Relaxed surfaces of RuAl2 (I4/mmm)

Miller indices refer to the conventional cell with roughly a = 3.1 Å, c = 8.4 Å. A slab's termination, or an adsorbate's site, needn't be the most stable one. Unless it was free, the lattice is the bulk crystal's, which may come from another functional.

A (001) slab with O added as an adsorbate (Al16ORu8), relaxed in RPBE with the first 12 atoms held:
25
Lattice="6.3362 0 0 0 6.3362 0 0 0 21.3996" pbc="T T F"
Al 0 0 6.002
Al 3.168 0 6.002
Al 0 3.168 6.002
Al 3.168 3.168 6.002
Ru 1.584 1.584 7.318
Ru 4.752 1.584 7.318
Ru 1.584 4.752 7.318
Ru 4.752 4.752 7.318
Al 0 0 8.679
Al 3.168 0 8.679
Al 0 3.168 8.679
Al 3.168 3.168 8.679
Al 1.584 1.649 10.219
Al 1.584 4.688 10.219
Al 4.752 1.622 10.273
Al 4.752 4.714 10.273
Ru 0.034 0 11.399
Ru 3.134 0 11.399
Ru 3.19 3.168 11.671
Ru 6.314 3.168 11.671
Al 1.584 1.545 12.859
Al 1.584 4.791 12.859
Al 4.752 1.412 13.054
Al 4.752 4.924 13.054
O 4.752 0 14.155
